Relaxed structures from a DFT study of the step Ge2H6(g) → GeH3* + GeH3* (at neighbouring atoms of two dimers in one row (bare Ge and bare Ge)) on otherwise H-covered Si(001)-2×1

They can include metastable forms, forms that only their symmetry keeps from distorting, and reference structures, such as a clean host or a free molecule. Many lattices were held, and may come from another functional. Learned potentials proposed many of the starting structures, and made any amorphous part.

A slab (4 Ge, 52 H and 110 Si atoms), relaxed in r2SCAN+rVV10 with the first 64 atoms held:
166
Lattice="15.3748 0 0 0 15.3748 0 0 0 22" pbc="T T F"
H 1.922 0.789 4.75
H 5.766 0.789 4.75
H 9.609 0.789 4.75
H 13.453 0.789 4.75
H 1.922 3.055 4.75
H 5.766 3.055 4.75
H 9.609 3.055 4.75
H 13.453 3.055 4.75
H 1.922 4.633 4.75
H 5.766 4.633 4.75
H 9.609 4.633 4.75
H 13.453 4.633 4.75
H 1.922 6.899 4.75
H 5.766 6.899 4.75
H 9.609 6.899 4.75
H 13.453 6.899 4.75
H 1.922 8.476 4.75
H 5.766 8.476 4.75
H 9.609 8.476 4.75
H 13.453 8.476 4.75
H 1.922 10.742 4.75
H 5.766 10.742 4.75
H 9.609 10.742 4.75
H 13.453 10.742 4.75
H 1.922 12.32 4.75
H 5.766 12.32 4.75
H 9.609 12.32 4.75
H 13.453 12.32 4.75
H 1.922 14.586 4.75
H 5.766 14.586 4.75
H 9.609 14.586 4.75
H 13.453 14.586 4.75
Si 1.922 1.922 5.718
Si 5.766 1.922 5.718
Si 9.609 1.922 5.718
Si 13.453 1.922 5.718
Si 1.922 5.766 5.718
Si 5.766 5.766 5.718
Si 9.609 5.766 5.718
Si 13.453 5.766 5.718
Si 1.922 9.609 5.718
Si 5.766 9.609 5.718
Si 9.609 9.609 5.718
Si 13.453 9.609 5.718
Si 1.922 13.453 5.718
Si 5.766 13.453 5.718
Si 9.609 13.453 5.718
Si 13.453 13.453 5.718
Si 0 1.922 7.077
Si 3.844 1.922 7.077
Si 7.687 1.922 7.077
Si 11.531 1.922 7.077
Si 0 5.766 7.077
Si 3.844 5.766 7.077
Si 7.687 5.766 7.077
Si 11.531 5.766 7.077
Si 0 9.609 7.077
Si 3.844 9.609 7.077
Si 7.687 9.609 7.077
Si 11.531 9.609 7.077
Si 0 13.453 7.077
Si 3.844 13.453 7.077
Si 7.687 13.453 7.077
Si 11.531 13.453 7.077
Si 3.874 0.001 8.431
Si 7.655 0 8.433
Si 11.567 0.001 8.43
Si 15.342 0 8.433
Si 3.875 3.843 8.432
Si 7.655 3.844 8.433
Si 11.566 3.843 8.431
Si 15.343 3.843 8.433
Si 3.876 7.687 8.433
Si 7.655 7.688 8.435
Si 11.563 7.687 8.434
Si 15.341 7.688 8.434
Si 3.876 11.531 8.433
Si 7.655 11.531 8.434
Si 11.563 11.531 8.433
Si 15.342 11.531 8.433
Si 1.922 0 9.706
Si 9.615 0.002 9.7
Si 1.922 3.844 9.707
Si 9.613 3.842 9.702
Si 1.922 7.688 9.707
Si 9.61 7.686 9.71
Si 1.922 11.531 9.707
Si 9.609 11.529 9.708
Si 5.762 0.002 9.869
Si 13.453 0 9.874
Si 5.763 3.843 9.871
Si 13.454 3.842 9.872
Si 5.765 7.686 9.874
Si 13.451 7.687 9.876
Si 5.765 11.531 9.873
Si 13.452 11.532 9.874
Si 1.922 1.922 11.02
Si 9.612 1.921 11.015
Si 1.922 5.766 11.021
Si 9.611 5.76 11.018
Si 1.921 9.61 11.022
Si 9.607 9.608 11.027
Si 1.922 13.453 11.021
Si 9.614 13.456 11.013
Si 5.762 1.922 11.271
Si 13.453 1.922 11.275
Si 5.762 5.763 11.273
Si 13.454 5.762 11.273
Si 5.759 9.608 11.275
Si 13.45 9.612 11.275
Si 5.76 13.457 11.268
Si 13.451 13.454 11.276
Si 0.11 1.922 12.513
Si 3.734 1.922 12.513
Si 7.796 1.921 12.501
Si 11.42 1.922 12.513
Si 7.795 5.738 12.499
Si 0.109 5.765 12.512
Si 3.733 5.766 12.516
Si 11.424 5.758 12.511
Si 0.107 9.61 12.512
Si 3.731 9.61 12.518
Si 7.789 9.61 12.503
Si 11.421 9.614 12.52
Si 0.108 13.454 12.512
Si 3.734 13.454 12.515
Si 7.796 13.48 12.485
Si 11.419 13.455 12.516
Si 0.718 0 13.731
Si 3.126 0.001 13.732
Si 8.4 0.008 13.721
Si 10.807 0.002 13.73
Si 0.718 3.844 13.731
Si 3.125 3.843 13.732
Si 8.401 3.83 13.726
Si 10.808 3.841 13.733
Si 0.714 7.687 13.729
Si 3.121 7.687 13.734
Si 10.841 7.682 13.727
Si 0.715 11.532 13.73
Si 3.123 11.533 13.733
Si 10.828 11.536 13.746
Ge 8.393 7.675 13.775
Ge 8.377 11.548 13.774
H 0.184 0 15.124
H 3.661 0 15.125
H 7.86 0.005 15.113
H 11.337 0.003 15.125
H 0.183 3.843 15.124
H 3.66 3.843 15.125
H 7.856 3.822 15.115
H 11.341 3.841 15.127
H 0.179 7.687 15.123
H 3.648 7.689 15.13
H 11.375 7.679 15.122
H 0.181 11.532 15.124
H 3.651 11.535 15.129
H 11.368 11.539 15.137
Ge 7.287 11.626 15.937
H 6.244 10.509 16.015
Ge 7.672 7.535 16.078
H 6.563 12.967 16.081
H 6.149 7.587 16.196
H 8.17 6.207 16.652
H 8.279 8.673 16.897
H 8.271 11.466 17.094

A slab (4 Ge, 52 H and 110 Si atoms), relaxed in rev-vdW-DF2 with the first 64 atoms held:
166
Lattice="15.3748 0 0 0 15.3748 0 0 0 22" pbc="T T F"
H 1.922 0.789 4.75
H 5.766 0.789 4.75
H 9.609 0.789 4.75
H 13.453 0.789 4.75
H 1.922 3.055 4.75
H 5.766 3.055 4.75
H 9.609 3.055 4.75
H 13.453 3.055 4.75
H 1.922 4.633 4.75
H 5.766 4.633 4.75
H 9.609 4.633 4.75
H 13.453 4.633 4.75
H 1.922 6.899 4.75
H 5.766 6.899 4.75
H 9.609 6.899 4.75
H 13.453 6.899 4.75
H 1.922 8.476 4.75
H 5.766 8.476 4.75
H 9.609 8.476 4.75
H 13.453 8.476 4.75
H 1.922 10.742 4.75
H 5.766 10.742 4.75
H 9.609 10.742 4.75
H 13.453 10.742 4.75
H 1.922 12.32 4.75
H 5.766 12.32 4.75
H 9.609 12.32 4.75
H 13.453 12.32 4.75
H 1.922 14.586 4.75
H 5.766 14.586 4.75
H 9.609 14.586 4.75
H 13.453 14.586 4.75
Si 1.922 1.922 5.718
Si 5.766 1.922 5.718
Si 9.609 1.922 5.718
Si 13.453 1.922 5.718
Si 1.922 5.766 5.718
Si 5.766 5.766 5.718
Si 9.609 5.766 5.718
Si 13.453 5.766 5.718
Si 1.922 9.609 5.718
Si 5.766 9.609 5.718
Si 9.609 9.609 5.718
Si 13.453 9.609 5.718
Si 1.922 13.453 5.718
Si 5.766 13.453 5.718
Si 9.609 13.453 5.718
Si 13.453 13.453 5.718
Si 0 1.922 7.077
Si 3.844 1.922 7.077
Si 7.687 1.922 7.077
Si 11.531 1.922 7.077
Si 0 5.766 7.077
Si 3.844 5.766 7.077
Si 7.687 5.766 7.077
Si 11.531 5.766 7.077
Si 0 9.609 7.077
Si 3.844 9.609 7.077
Si 7.687 9.609 7.077
Si 11.531 9.609 7.077
Si 0 13.453 7.077
Si 3.844 13.453 7.077
Si 7.687 13.453 7.077
Si 11.531 13.453 7.077
Si 3.874 0.001 8.442
Si 7.656 0 8.444
Si 11.568 0.001 8.441
Si 15.343 0 8.445
Si 3.876 3.843 8.443
Si 7.656 3.844 8.444
Si 11.567 3.843 8.441
Si 15.344 3.843 8.443
Si 3.876 7.687 8.445
Si 7.656 7.688 8.447
Si 11.561 7.687 8.446
Si 15.341 7.688 8.445
Si 3.876 11.531 8.445
Si 7.655 11.53 8.446
Si 11.562 11.531 8.446
Si 15.342 11.531 8.444
Si 1.922 0 9.729
Si 9.615 0.001 9.722
Si 1.923 3.844 9.729
Si 9.614 3.843 9.722
Si 1.921 7.688 9.729
Si 9.609 7.689 9.735
Si 1.921 11.531 9.729
Si 9.608 11.527 9.733
Si 5.762 0.002 9.888
Si 13.454 0.001 9.893
Si 5.764 3.843 9.89
Si 13.455 3.842 9.89
Si 5.765 7.686 9.895
Si 13.45 7.688 9.895
Si 5.765 11.531 9.895
Si 13.452 11.533 9.892
Si 9.613 1.922 11.046
Si 9.614 13.456 11.047
Si 1.923 1.922 11.054
Si 1.922 5.766 11.055
Si 9.612 5.761 11.051
Si 1.919 9.61 11.055
Si 9.604 9.609 11.068
Si 1.921 13.453 11.054
Si 5.763 1.922 11.298
Si 13.454 1.922 11.302
Si 5.762 5.763 11.301
Si 13.454 5.761 11.299
Si 5.757 9.608 11.306
Si 13.449 9.613 11.302
Si 5.76 13.457 11.297
Si 13.451 13.455 11.303
Si 7.794 1.921 12.54
Si 7.795 5.737 12.539
Si 7.794 13.482 12.529
Si 0.108 1.922 12.554
Si 3.738 1.922 12.555
Si 11.424 1.922 12.552
Si 0.106 5.764 12.553
Si 3.736 5.766 12.557
Si 11.428 5.758 12.552
Si 0.102 9.61 12.553
Si 3.731 9.61 12.56
Si 7.782 9.611 12.557
Si 11.425 9.615 12.564
Si 0.105 13.455 12.553
Si 3.735 13.453 12.556
Si 11.422 13.456 12.557
Si 0.714 0 13.785
Si 3.131 0.001 13.787
Si 8.397 0.011 13.775
Si 10.813 0.004 13.783
Si 0.714 3.844 13.785
Si 3.131 3.844 13.786
Si 8.397 3.828 13.778
Si 10.814 3.84 13.786
Si 0.706 7.687 13.783
Si 3.123 7.687 13.787
Ge 8.39 7.67 13.842
Si 10.853 7.682 13.785
Si 0.707 11.532 13.784
Si 3.123 11.533 13.787
Si 10.837 11.538 13.803
Ge 8.37 11.553 13.844
H 0.167 0 15.188
H 3.678 -0.001 15.19
H 7.847 0.013 15.176
H 11.356 0.005 15.188
H 0.167 3.843 15.188
H 3.678 3.844 15.189
H 7.842 3.819 15.177
H 11.359 3.84 15.189
H 0.16 7.686 15.186
H 3.662 7.689 15.193
H 11.405 7.677 15.187
H 0.161 11.532 15.187
H 3.662 11.534 15.192
H 11.393 11.542 15.202
Ge 7.28 11.663 16.029
Ge 7.628 7.487 16.15
H 6.172 10.592 16.099
H 6.088 7.476 16.228
H 6.625 13.05 16.196
H 8.17 6.164 16.73
H 8.172 8.651 17
H 8.272 11.432 17.185

A slab (4 Ge, 52 H and 110 Si atoms), relaxed in PBEsol with the first 64 atoms held:
166
Lattice="15.3748 0 0 0 15.3748 0 0 0 22" pbc="T T F"
H 1.922 0.789 4.75
H 5.766 0.789 4.75
H 9.609 0.789 4.75
H 13.453 0.789 4.75
H 1.922 3.055 4.75
H 5.766 3.055 4.75
H 9.609 3.055 4.75
H 13.453 3.055 4.75
H 1.922 4.633 4.75
H 5.766 4.633 4.75
H 9.609 4.633 4.75
H 13.453 4.633 4.75
H 1.922 6.899 4.75
H 5.766 6.899 4.75
H 9.609 6.899 4.75
H 13.453 6.899 4.75
H 1.922 8.476 4.75
H 5.766 8.476 4.75
H 9.609 8.476 4.75
H 13.453 8.476 4.75
H 1.922 10.742 4.75
H 5.766 10.742 4.75
H 9.609 10.742 4.75
H 13.453 10.742 4.75
H 1.922 12.32 4.75
H 5.766 12.32 4.75
H 9.609 12.32 4.75
H 13.453 12.32 4.75
H 1.922 14.586 4.75
H 5.766 14.586 4.75
H 9.609 14.586 4.75
H 13.453 14.586 4.75
Si 1.922 1.922 5.718
Si 5.766 1.922 5.718
Si 9.609 1.922 5.718
Si 13.453 1.922 5.718
Si 1.922 5.766 5.718
Si 5.766 5.766 5.718
Si 9.609 5.766 5.718
Si 13.453 5.766 5.718
Si 1.922 9.609 5.718
Si 5.766 9.609 5.718
Si 9.609 9.609 5.718
Si 13.453 9.609 5.718
Si 1.922 13.453 5.718
Si 5.766 13.453 5.718
Si 9.609 13.453 5.718
Si 13.453 13.453 5.718
Si 0 1.922 7.077
Si 3.844 1.922 7.077
Si 7.687 1.922 7.077
Si 11.531 1.922 7.077
Si 0 5.766 7.077
Si 3.844 5.766 7.077
Si 7.687 5.766 7.077
Si 11.531 5.766 7.077
Si 0 9.609 7.077
Si 3.844 9.609 7.077
Si 7.687 9.609 7.077
Si 11.531 9.609 7.077
Si 0 13.453 7.077
Si 3.844 13.453 7.077
Si 7.687 13.453 7.077
Si 11.531 13.453 7.077
Si 3.877 0 8.431
Si 7.653 0 8.433
Si 11.568 0.001 8.43
Si 15.339 0 8.433
Si 3.878 3.843 8.432
Si 7.653 3.844 8.433
Si 11.568 3.843 8.431
Si 15.341 3.843 8.432
Si 3.878 7.687 8.433
Si 7.653 7.688 8.435
Si 11.564 7.687 8.435
Si 15.339 7.688 8.434
Si 3.878 11.531 8.433
Si 7.653 11.531 8.434
Si 11.564 11.531 8.434
Si 15.339 11.531 8.433
Si 1.921 0 9.705
Si 9.613 0.001 9.701
Si 1.922 3.844 9.705
Si 9.612 3.842 9.701
Si 1.921 7.688 9.705
Si 9.609 7.688 9.71
Si 1.921 11.531 9.705
Si 9.608 11.528 9.709
Si 5.763 0.002 9.871
Si 13.453 0 9.875
Si 5.764 3.843 9.872
Si 13.454 3.842 9.873
Si 5.766 7.686 9.876
Si 13.451 7.688 9.877
Si 5.765 11.531 9.875
Si 13.452 11.532 9.875
Si 1.921 1.922 11.021
Si 9.61 1.921 11.017
Si 1.921 5.766 11.021
Si 9.611 5.761 11.019
Si 1.919 9.609 11.021
Si 9.604 9.608 11.032
Si 1.92 13.453 11.021
Si 9.612 13.455 11.016
Si 5.762 1.922 11.271
Si 13.452 1.922 11.274
Si 5.763 5.763 11.273
Si 13.453 5.763 11.272
Si 5.76 9.608 11.276
Si 13.449 9.612 11.275
Si 5.761 13.456 11.269
Si 13.45 13.453 11.275
Si 0.108 1.922 12.511
Si 3.734 1.922 12.511
Si 7.794 1.921 12.501
Si 11.421 1.922 12.509
Si 7.796 5.74 12.499
Si 0.108 5.765 12.51
Si 3.734 5.765 12.512
Si 11.424 5.759 12.509
Si 0.105 9.61 12.511
Si 3.731 9.609 12.513
Si 7.787 9.611 12.513
Si 11.421 9.614 12.52
Si 0.107 13.454 12.51
Si 3.733 13.454 12.511
Si 7.795 13.477 12.49
Si 11.419 13.454 12.514
Si 0.721 0 13.724
Si 3.12 0 13.725
Si 8.404 0.008 13.717
Si 10.803 0.003 13.724
Si 0.721 3.844 13.725
Si 3.12 3.843 13.725
Si 8.406 3.831 13.72
Si 10.806 3.84 13.725
Si 0.719 7.687 13.724
Si 3.118 7.687 13.725
Si 10.835 7.682 13.725
Si 0.719 11.532 13.724
Si 3.119 11.532 13.725
Si 10.821 11.537 13.741
Ge 8.392 7.673 13.783
Ge 8.377 11.549 13.786
H 0.187 0 15.133
H 3.655 0 15.134
H 7.866 0.004 15.124
H 11.335 0.005 15.134
H 0.187 3.843 15.134
H 3.654 3.844 15.134
H 7.868 3.829 15.128
H 11.339 3.84 15.134
H 0.185 7.686 15.133
H 3.653 7.687 15.135
H 11.376 7.678 15.132
H 0.186 11.532 15.133
H 3.653 11.533 15.134
H 11.367 11.541 15.146
H 6.212 10.59 16.043
Ge 7.333 11.641 15.975
H 6.106 7.483 16.15
Ge 7.641 7.514 16.076
H 6.713 13.034 16.17
H 8.199 6.211 16.673
H 8.164 8.7 16.903
H 8.337 11.373 17.105
